Relaxed structures from a DFT study of Al(N(CH3)2)3Cl adsorbed on Al/Rh-terminated RhAl(110)

They can include metastable forms and reference structures, such as a clean host or a free molecule. Learned potentials proposed many of the starting structures, and made any amorphous part.

A slab (Al57C6ClH18N3Rh56), relaxed in rev-vdW-DF2 with the first 56 atoms held:
141
Lattice="14.6469 0 0 -4.8823 12.0831 0 0 0 25" pbc="T T F"
Al 3.662 0 6
Al 10.985 0 6
Rh 1.221 0.863 6
Rh 8.544 0.863 6
Al 6.103 1.726 6
Al 13.426 1.726 6
Rh 3.662 2.589 6
Rh 10.985 2.589 6
Al 1.221 3.452 6
Al 8.544 3.452 6
Rh -1.221 4.315 6
Rh 6.103 4.315 6
Al 3.662 5.178 6
Al 10.985 5.178 6
Rh 1.221 6.042 6
Rh 8.544 6.042 6
Al -1.221 6.905 6
Al 6.103 6.905 6
Rh 3.662 7.768 6
Rh 10.985 7.768 6
Al 1.221 8.631 6
Al 8.544 8.631 6
Rh -1.221 9.494 6
Rh 6.103 9.494 6
Al -3.662 10.357 6
Al 3.662 10.357 6
Rh 1.221 11.22 6
Rh 8.544 11.22 6
Al 0 0 8.114
Al 7.323 0 8.114
Rh 4.882 0.863 8.114
Rh 12.206 0.863 8.114
Al 2.441 1.726 8.114
Al 9.765 1.726 8.114
Rh 0 2.589 8.114
Rh 7.323 2.589 8.114
Al 4.882 3.452 8.114
Al 12.206 3.452 8.114
Rh 2.441 4.315 8.114
Rh 9.765 4.315 8.114
Al 0 5.178 8.114
Al 7.323 5.178 8.114
Rh -2.441 6.042 8.114
Rh 4.882 6.042 8.114
Al 2.441 6.905 8.114
Al 9.765 6.905 8.114
Rh 0 7.768 8.114
Rh 7.323 7.768 8.114
Al -2.441 8.631 8.114
Al 4.882 8.631 8.114
Rh 2.441 9.494 8.114
Rh 9.765 9.494 8.114
Al 0 10.357 8.114
Al 7.323 10.357 8.114
Rh -2.441 11.22 8.114
Rh 4.882 11.22 8.114
Rh 1.218 0.864 10.175
Al 6.11 1.712 10.229
Al 13.429 1.732 10.225
Rh 3.657 2.593 10.167
Rh 10.979 2.58 10.208
Al 8.554 3.442 10.234
Al 1.224 3.454 10.233
Rh -1.215 4.321 10.173
Rh 6.097 4.32 10.169
Al 3.656 5.178 10.232
Al 10.99 5.184 10.225
Rh 1.221 6.041 10.177
Rh 8.543 6.041 10.171
Al -1.221 6.908 10.234
Al 6.106 6.9 10.227
Rh 3.662 7.766 10.168
Rh 10.985 7.772 10.179
Al 1.213 8.63 10.228
Al 8.55 8.627 10.23
Rh -1.224 9.493 10.178
Rh 6.092 9.512 10.18
Al -3.662 10.359 10.235
Rh 1.231 11.223 10.203
Rh 8.542 11.224 10.171
Al -1.228 12.077 10.222
Al 10.961 0.004 10.29
Rh 8.565 0.83 10.264
Al 3.664 10.377 10.286
Rh 4.846 0.864 12.207
Rh 12.241 0.865 12.236
Rh 0.009 2.6 12.233
Rh 7.317 2.602 12.209
Rh 2.437 4.312 12.242
Rh 9.773 4.349 12.222
Rh 4.877 6.036 12.238
Rh -2.439 6.058 12.239
Rh -0.009 7.76 12.239
Rh 7.326 7.77 12.228
Rh 2.42 9.464 12.232
Rh 9.771 9.498 12.239
Rh -2.446 11.22 12.24
Al 12.221 3.491 12.348
Al 4.89 8.593 12.306
Al 7.353 10.347 12.326
Al 0.024 0.004 12.407
Al 2.432 1.725 12.418
Al 4.864 3.457 12.361
Al -0.003 5.182 12.429
Al 7.321 5.188 12.376
Al 2.425 6.884 12.406
Al 9.772 6.919 12.416
Al -2.437 8.638 12.438
Al -0.022 10.35 12.379
Rh 4.89 11.185 12.445
Al 9.771 1.769 12.701
Al 2.388 12.073 12.717
H 11.944 1.156 14.533
H 6.809 2.209 14.619
H 3.462 9.343 14.727
N 5.112 10.713 14.733
N 7.171 0.107 14.785
N 9.918 1.829 14.768
H 5.06 8.586 14.883
H 6.959 9.669 14.914
H 5.384 1.241 15.013
H 1.824 10.102 14.996
H 7.119 11.438 15.002
H 11.77 2.824 15.109
H 8.306 3.216 15.069
H 9.923 3.931 15.082
C 6.465 1.346 15.213
C 11.342 1.811 15.195
C 4.451 9.464 15.183
Al 9.042 0.178 15.284
C 6.483 10.598 15.287
H 0.467 11.202 15.254
C 9.335 3.05 15.396
C 1.548 11.069 15.431
H 11.452 1.476 16.242
H 6.616 1.546 16.289
H 4.365 9.44 16.286
H 6.447 10.532 16.391
H 9.364 2.973 16.496
H 1.727 11.051 16.519
Cl 9.068 0.184 17.454

A slab (Al57C6ClH18N3Rh56), relaxed in rev-vdW-DF2 with the first 56 atoms held:
141
Lattice="14.6469 0 0 -4.8823 12.0831 0 0 0 25" pbc="T T F"
Al 3.662 0 6
Al 10.985 0 6
Rh 1.221 0.863 6
Rh 8.544 0.863 6
Al 6.103 1.726 6
Al 13.426 1.726 6
Rh 3.662 2.589 6
Rh 10.985 2.589 6
Al 1.221 3.452 6
Al 8.544 3.452 6
Rh -1.221 4.315 6
Rh 6.103 4.315 6
Al 3.662 5.178 6
Al 10.985 5.178 6
Rh 1.221 6.042 6
Rh 8.544 6.042 6
Al -1.221 6.905 6
Al 6.103 6.905 6
Rh 3.662 7.768 6
Rh 10.985 7.768 6
Al 1.221 8.631 6
Al 8.544 8.631 6
Rh -1.221 9.494 6
Rh 6.103 9.494 6
Al -3.662 10.357 6
Al 3.662 10.357 6
Rh 1.221 11.22 6
Rh 8.544 11.22 6
Al 0 0 8.114
Al 7.323 0 8.114
Rh 4.882 0.863 8.114
Rh 12.206 0.863 8.114
Al 2.441 1.726 8.114
Al 9.765 1.726 8.114
Rh 0 2.589 8.114
Rh 7.323 2.589 8.114
Al 4.882 3.452 8.114
Al 12.206 3.452 8.114
Rh 2.441 4.315 8.114
Rh 9.765 4.315 8.114
Al 0 5.178 8.114
Al 7.323 5.178 8.114
Rh -2.441 6.042 8.114
Rh 4.882 6.042 8.114
Al 2.441 6.905 8.114
Al 9.765 6.905 8.114
Rh 0 7.768 8.114
Rh 7.323 7.768 8.114
Al -2.441 8.631 8.114
Al 4.882 8.631 8.114
Rh 2.441 9.494 8.114
Rh 9.765 9.494 8.114
Al 0 10.357 8.114
Al 7.323 10.357 8.114
Rh -2.441 11.22 8.114
Rh 4.882 11.22 8.114
Rh 1.221 0.866 10.18
Rh 8.526 0.89 10.184
Al 13.431 1.724 10.23
Rh 3.664 2.583 10.176
Rh 10.966 2.618 10.184
Al 1.22 3.452 10.236
Rh -1.223 4.32 10.173
Rh 6.138 4.292 10.226
Al 3.657 5.174 10.219
Rh 1.219 6.039 10.178
Rh 8.553 6.002 10.223
Al -1.215 6.907 10.235
Al 6.107 6.898 10.232
Rh 3.652 7.776 10.169
Rh 10.991 7.765 10.175
Al 1.217 8.63 10.236
Al 8.55 8.634 10.22
Rh -1.221 9.494 10.178
Rh 6.1 9.498 10.166
Al -3.66 10.36 10.237
Al 3.659 10.357 10.229
Rh 1.215 11.224 10.173
Rh 8.549 11.218 10.175
Al -1.226 12.08 10.236
Al 6.108 12.079 10.225
Al 6.111 1.737 10.274
Al 10.973 5.176 10.273
Al 8.535 3.465 10.358
Rh 4.862 0.842 12.244
Rh 12.21 0.868 12.222
Rh 0.001 2.591 12.241
Rh 2.439 4.312 12.238
Rh -2.415 6.056 12.242
Rh 4.844 6.06 12.201
Rh 0.001 7.769 12.244
Rh 7.321 7.806 12.203
Rh 2.433 9.493 12.242
Rh 9.767 9.501 12.238
Rh -2.449 11.22 12.245
Rh 4.881 11.221 12.222
Al 9.785 1.707 12.297
Al 12.24 3.45 12.339
Al 4.865 3.455 12.326
Al 9.766 6.928 12.323
Al 2.434 12.049 12.337
Al 0.001 0.002 12.43
Al 2.426 1.726 12.424
Al 0.019 5.179 12.422
Al 2.423 6.907 12.416
Al -2.44 8.647 12.419
Al 4.871 8.644 12.38
Al -0.014 10.34 12.419
Al 7.327 10.376 12.406
Rh 7.311 2.564 12.467
Rh 9.793 4.327 12.465
Al 7.266 5.251 12.711
N 7.427 2.226 14.75
N 10.072 4.164 14.746
H 9.231 1.041 14.771
H 10.742 2.112 14.794
N 7.131 5.413 14.766
H 8.541 7.04 14.835
H 5.206 4.457 14.854
H 7.742 0.125 14.987
H 5.721 0.98 15.007
H 12.012 3.314 15.013
H 11.725 5.492 14.957
H 5.177 6.208 15.039
H 10.154 6.299 15.024
H 5.347 2.704 15.052
H 6.862 7.494 15.106
C 8.239 1.083 15.233
C 10.956 3.084 15.25
Al 8.236 3.899 15.241
C 6.089 1.963 15.35
C 5.744 5.297 15.298
C 10.686 5.394 15.321
C 7.613 6.713 15.314
H 8.354 1.129 16.332
H 10.871 2.997 16.349
H 5.756 5.183 16.396
H 10.7 5.335 16.425
H 7.764 6.646 16.405
H 6.16 1.95 16.453
Cl 8.245 3.889 17.42

A slab (Al57C6ClH18N3Rh56), relaxed in rev-vdW-DF2 with the first 56 atoms held:
141
Lattice="14.6469 0 0 -4.8823 12.0831 0 0 0 25" pbc="T T F"
Al 3.662 0 6
Al 10.985 0 6
Rh 1.221 0.863 6
Rh 8.544 0.863 6
Al 6.103 1.726 6
Al 13.426 1.726 6
Rh 3.662 2.589 6
Rh 10.985 2.589 6
Al 1.221 3.452 6
Al 8.544 3.452 6
Rh -1.221 4.315 6
Rh 6.103 4.315 6
Al 3.662 5.178 6
Al 10.985 5.178 6
Rh 1.221 6.042 6
Rh 8.544 6.042 6
Al -1.221 6.905 6
Al 6.103 6.905 6
Rh 3.662 7.768 6
Rh 10.985 7.768 6
Al 1.221 8.631 6
Al 8.544 8.631 6
Rh -1.221 9.494 6
Rh 6.103 9.494 6
Al -3.662 10.357 6
Al 3.662 10.357 6
Rh 1.221 11.22 6
Rh 8.544 11.22 6
Al 0 0 8.114
Al 7.323 0 8.114
Rh 4.882 0.863 8.114
Rh 12.206 0.863 8.114
Al 2.441 1.726 8.114
Al 9.765 1.726 8.114
Rh 0 2.589 8.114
Rh 7.323 2.589 8.114
Al 4.882 3.452 8.114
Al 12.206 3.452 8.114
Rh 2.441 4.315 8.114
Rh 9.765 4.315 8.114
Al 0 5.178 8.114
Al 7.323 5.178 8.114
Rh -2.441 6.042 8.114
Rh 4.882 6.042 8.114
Al 2.441 6.905 8.114
Al 9.765 6.905 8.114
Rh 0 7.768 8.114
Rh 7.323 7.768 8.114
Al -2.441 8.631 8.114
Al 4.882 8.631 8.114
Rh 2.441 9.494 8.114
Rh 9.765 9.494 8.114
Al 0 10.357 8.114
Al 7.323 10.357 8.114
Rh -2.441 11.22 8.114
Rh 4.882 11.22 8.114
Al 3.655 -0.001 10.229
Rh 1.216 0.861 10.177
Rh 8.538 0.872 10.182
Al 13.425 1.727 10.236
Rh 3.67 2.592 10.204
Rh 10.986 2.591 10.172
Al 1.217 3.45 10.227
Rh -1.222 4.316 10.177
Rh 6.115 4.298 10.238
Al 3.668 5.168 10.233
Al 10.988 5.184 10.229
Rh 1.218 6.044 10.173
Rh 8.538 6.036 10.205
Al -1.218 6.906 10.236
Al 6.111 6.894 10.233
Rh 3.654 7.775 10.169
Rh 10.991 7.772 10.176
Al 1.217 8.63 10.236
Al 8.549 8.634 10.227
Rh -1.22 9.494 10.179
Rh 6.103 9.493 10.172
Al -3.663 10.358 10.235
Al 3.664 10.354 10.231
Rh 1.22 11.218 10.173
Rh 8.543 11.223 10.18
Al 6.107 12.078 10.232
Al 6.099 1.742 10.259
Al 8.53 3.462 10.259
Rh 4.875 0.837 12.229
Rh 12.212 0.864 12.243
Rh -0.007 2.59 12.24
Rh 2.419 4.316 12.223
Rh 9.79 4.316 12.229
Rh -2.432 6.05 12.239
Rh 4.877 6.049 12.213
Rh -0.002 7.765 12.244
Rh 7.33 7.791 12.224
Rh 2.438 9.489 12.244
Rh 9.765 9.505 12.24
Rh -2.451 11.212 12.239
Rh 4.883 11.222 12.232
Al 9.8 1.712 12.344
Rh 7.32 2.594 12.316
Al 2.445 12.046 12.344
Al 0.001 0.002 12.432
Al 2.42 1.723 12.359
Al 12.22 3.457 12.409
Al -0.005 5.178 12.415
Al 2.436 6.906 12.38
Al 9.775 6.929 12.358
Al -2.445 8.631 12.428
Al 4.879 8.636 12.378
Al -0.012 10.34 12.409
Al 7.326 10.365 12.415
Al 4.859 3.474 12.737
Al 7.31 5.207 12.734
H 4.957 1.26 14.767
Cl 7.718 2.029 14.819
N 4.774 3.398 14.804
H 9.368 4.37 14.755
N 7.416 5.262 14.799
H 2.776 4.153 14.88
H 7.379 7.397 14.878
H 3.302 1.867 15.066
H 4.036 5.39 15.071
H 9.353 6.131 15.061
H 5.79 6.627 15.07
C 4.37 2.043 15.28
C 3.767 4.357 15.334
C 8.828 5.184 15.271
C 6.854 6.533 15.332
Al 6.518 3.731 15.556
H 4.526 1.95 16.371
H 3.672 4.26 16.43
H 8.866 5.002 16.362
H 6.978 6.587 16.427
N 6.532 3.724 17.362
H 7.759 2.01 17.555
H 5.307 5.443 17.601
C 7.238 2.751 18.177
C 5.849 4.695 18.198
H 6.545 2.2 18.846
H 7.995 3.235 18.827
H 5.108 4.211 18.87
H 6.557 5.246 18.852

A slab (Al57C6ClH18N3Rh56), relaxed in rev-vdW-DF2 with the first 56 atoms held:
141
Lattice="14.6469 0 0 -4.8823 12.0831 0 0 0 25" pbc="T T F"
Al 3.662 0 6
Al 10.985 0 6
Rh 1.221 0.863 6
Rh 8.544 0.863 6
Al 6.103 1.726 6
Al 13.426 1.726 6
Rh 3.662 2.589 6
Rh 10.985 2.589 6
Al 1.221 3.452 6
Al 8.544 3.452 6
Rh -1.221 4.315 6
Rh 6.103 4.315 6
Al 3.662 5.178 6
Al 10.985 5.178 6
Rh 1.221 6.042 6
Rh 8.544 6.042 6
Al -1.221 6.905 6
Al 6.103 6.905 6
Rh 3.662 7.768 6
Rh 10.985 7.768 6
Al 1.221 8.631 6
Al 8.544 8.631 6
Rh -1.221 9.494 6
Rh 6.103 9.494 6
Al -3.662 10.357 6
Al 3.662 10.357 6
Rh 1.221 11.22 6
Rh 8.544 11.22 6
Al 0 0 8.114
Al 7.323 0 8.114
Rh 4.882 0.863 8.114
Rh 12.206 0.863 8.114
Al 2.441 1.726 8.114
Al 9.765 1.726 8.114
Rh 0 2.589 8.114
Rh 7.323 2.589 8.114
Al 4.882 3.452 8.114
Al 12.206 3.452 8.114
Rh 2.441 4.315 8.114
Rh 9.765 4.315 8.114
Al 0 5.178 8.114
Al 7.323 5.178 8.114
Rh -2.441 6.042 8.114
Rh 4.882 6.042 8.114
Al 2.441 6.905 8.114
Al 9.765 6.905 8.114
Rh 0 7.768 8.114
Rh 7.323 7.768 8.114
Al -2.441 8.631 8.114
Al 4.882 8.631 8.114
Rh 2.441 9.494 8.114
Rh 9.765 9.494 8.114
Al 0 10.357 8.114
Al 7.323 10.357 8.114
Rh -2.441 11.22 8.114
Rh 4.882 11.22 8.114
Al 3.665 0.003 10.222
Rh 1.198 0.876 10.214
Rh 8.546 0.858 10.173
Al 6.104 1.727 10.235
Rh 3.663 2.594 10.176
Rh 11.002 2.565 10.184
Al 8.539 3.455 10.23
Rh -1.207 4.296 10.185
Rh 6.102 4.314 10.181
Al 3.667 5.182 10.237
Al 10.981 5.183 10.228
Rh 1.223 6.039 10.175
Rh 8.539 6.045 10.176
Al -1.219 6.904 10.232
Al 6.101 6.902 10.238
Rh 3.661 7.767 10.179
Rh 10.988 7.764 10.171
Al 1.223 8.63 10.236
Al 8.539 8.63 10.223
Rh -1.212 9.487 10.171
Rh 6.097 9.497 10.177
Al -3.667 10.365 10.235
Al 3.656 10.353 10.235
Rh 1.222 11.222 10.178
Rh 8.535 11.254 10.219
Al 10.998 0.002 10.273
Al 13.427 1.709 10.325
Al 1.218 3.445 10.252
Rh 4.888 0.865 12.238
Rh 7.32 2.587 12.241
Rh 2.456 4.33 12.235
Rh 9.757 4.315 12.223
Rh -2.439 6.038 12.232
Rh 4.889 6.042 12.246
Rh 0.006 7.769 12.244
Rh 7.321 7.762 12.24
Rh 2.436 9.489 12.244
Rh 9.769 9.464 12.212
Rh -2.413 11.206 12.211
Rh 4.853 11.206 12.243
Al 2.469 1.719 12.339
Al 9.733 1.734 12.33
Rh 0.021 2.58 12.346
Al 12.186 3.478 12.323
Al 7.328 10.336 12.329
Rh 12.178 0.855 12.444
Al 4.892 3.453 12.427
Al -0.002 5.214 12.361
Al 7.32 5.177 12.428
Al 2.451 6.914 12.42
Al 9.761 6.889 12.406
Al -2.429 8.618 12.381
Al 4.88 8.615 12.417
Al 0.012 10.356 12.413
Al 2.423 12.081 12.418
Al -4.849 12.028 12.753
N 11.896 1.007 14.756
H 10.294 9.761 14.808
N -4.714 11.868 14.813
H 5.232 11.901 14.779
H 10.146 2.257 14.857
Cl -0.091 3.012 14.875
H 11.689 3.139 14.936
H -2.617 11.442 14.858
H 1.857 1.09 15.038
H 8.589 10.203 15.025
H 6.726 10.983 15.052
C 11.181 2.213 15.246
C 1.545 0.071 15.305
C 9.614 10.494 15.284
C 6.226 11.938 15.265
Al 13.635 1.107 15.543
H 11.124 2.203 16.352
H 9.746 10.421 16.378
H 6.066 12.025 16.357
H -3.301 12.058 16.406
N 13.616 1.122 17.353
H -0.248 3.075 17.579
H 7.938 11.247 17.564
C 13.124 0.029 18.172
C -0.639 2.247 18.184
H 12.243 0.33 18.779
H 13.154 2.636 18.778
H 0.15 1.958 18.91
H 9.012 11.757 18.888
